Relaxed structures: F-43m CdS(110) on I-42d CdSnAs2(110)

2 cells of CdS(110) on 1 of CdSnAs2(110), with [1-1-2] along [1-11]; the film is strained by +4.4% and +2.3% in the plane and −3.2% along its normal. The learned potential PET-MAD placed the film on the substrate, for up to three pairs of terminations. DFT then relaxed up to 6 Å on each side of the interface, with the rest of the substrate held and the rest of the film rigid, and the same atoms of each slab alone.

The interface (22 As, 33 Cd, 22 S and 11 Sn atoms), relaxed in r2SCAN+rVV10:
88
Lattice="7.3937 0 0 -2.3263 7.0182 0 0 0 57.6" pbc="T T F"
As 2.459 6.305 6.703
As -0.15 2.714 6.972
Sn 6.97 0.182 7.563
Cd 2.219 3.846 7.559
Cd 1.462 6.981 9.092
Sn 6.2 3.55 9.222
As 3.746 2.615 9.294
As -1.072 6.177 9.254
Cd 7.38 0.013 11.44
As 0.027 2.658 11.392
Sn 2.511 3.5 11.421
As 2.559 6.132 11.393
Sn 3.697 0 13.571
As 3.737 2.616 13.552
Cd -1.163 3.509 13.571
As -1.1 6.157 13.591
Sn 0 0 15.735
Cd 2.534 3.509 15.735
As 2.597 6.157 15.716
As 0.04 2.616 15.755
Cd 3.697 0 17.899
As 3.76 2.648 17.919
Sn -1.163 3.509 17.899
As -1.123 6.125 17.88
As 0.063 2.648 20.044
Cd 0 0 20.063
Sn 2.534 3.509 20.063
As 2.574 6.125 20.083
Sn 3.697 0 22.228
As 3.737 2.616 22.208
Cd -1.163 3.509 22.228
As -1.1 6.157 22.247
As 2.606 6.143 24.342
As 0.036 2.618 24.414
Cd 2.547 3.49 24.406
Sn -2.323 7.016 24.385
Sn 6.215 3.514 26.543
As -1.09 6.13 26.508
Cd 1.423 6.975 26.527
As 3.747 2.62 26.607
Sn 2.476 3.658 28.643
As 0.036 2.645 28.697
As 2.537 6.214 28.742
Cd 5.033 6.975 28.652
S 3.587 2.731 30.725
Cd 6.081 3.696 30.715
Cd 3.486 0.049 30.762
S -1.251 6.243 30.846
Cd 7.14 0.165 32.793
S -0.122 2.74 32.782
Cd 2.273 3.691 32.768
S 2.422 6.253 32.839
Cd 3.433 0.173 34.805
S 3.574 2.748 34.761
Cd 5.986 3.677 34.782
S -1.283 6.249 34.798
Cd 7.151 0.163 36.788
S -0.118 2.742 36.786
Cd 2.291 3.673 36.788
S 2.416 6.251 36.786
Cd 3.454 0.163 38.794
S 3.579 2.742 38.792
Cd 5.988 3.673 38.794
S -1.281 6.251 38.792
Cd 7.151 0.163 40.801
S -0.118 2.742 40.798
Cd 2.291 3.673 40.801
S 2.416 6.251 40.798
Cd 3.454 0.163 42.807
S 3.579 2.742 42.805
Cd 5.988 3.673 42.807
S -1.281 6.251 42.805
Cd 7.151 0.163 44.813
S -0.118 2.742 44.811
Cd 2.291 3.673 44.813
S 2.416 6.251 44.811
Cd 3.425 0.187 46.761
S 3.552 2.763 46.838
Cd 5.959 3.696 46.761
S -1.308 6.272 46.838
S -0.146 2.762 48.791
S 2.388 6.271 48.791
Cd 7.113 0.191 48.908
Cd 2.253 3.7 48.908
Cd 3.088 0.424 50.315
Cd 5.622 3.933 50.315
S 3.492 2.802 50.907
S -1.368 6.311 50.907

The strained slab of F-43m CdS(110) alone (22 Cd and 22 S atoms), relaxed in r2SCAN+rVV10:
44
Lattice="7.3937 0 0 -2.3263 7.0182 0 0 0 33.6" pbc="T T F"
S 3.497 2.803 6.692
S -1.363 6.312 6.692
Cd 3.093 0.425 7.279
Cd 5.627 3.934 7.279
Cd 7.12 0.186 8.694
Cd 2.26 3.695 8.694
S -0.141 2.76 8.804
S 2.393 6.269 8.804
Cd 3.431 0.178 10.836
S 3.556 2.759 10.762
Cd 5.965 3.687 10.836
S -1.304 6.268 10.762
Cd 7.159 0.159 12.79
S -0.11 2.738 12.788
Cd 2.299 3.668 12.79
S 2.423 6.247 12.788
Cd 3.462 0.159 14.796
S 3.586 2.738 14.794
Cd 5.996 3.668 14.796
S -1.274 6.247 14.794
Cd 7.159 0.159 16.802
S -0.11 2.738 16.8
Cd 2.299 3.668 16.802
S 2.423 6.247 16.8
Cd 3.462 0.159 18.809
S 3.586 2.738 18.807
Cd 5.996 3.668 18.809
S -1.274 6.247 18.807
Cd 7.159 0.159 20.815
S -0.11 2.738 20.813
Cd 2.299 3.668 20.815
S 2.423 6.247 20.813
Cd 3.432 0.183 22.763
S 3.56 2.759 22.84
Cd 5.966 3.692 22.763
S -1.3 6.268 22.84
S -0.139 2.757 24.793
S 2.395 6.267 24.793
Cd 7.12 0.187 24.91
Cd 2.26 3.696 24.91
Cd 3.096 0.42 26.317
Cd 5.63 3.929 26.317
S 3.499 2.798 26.908
S -1.361 6.307 26.908
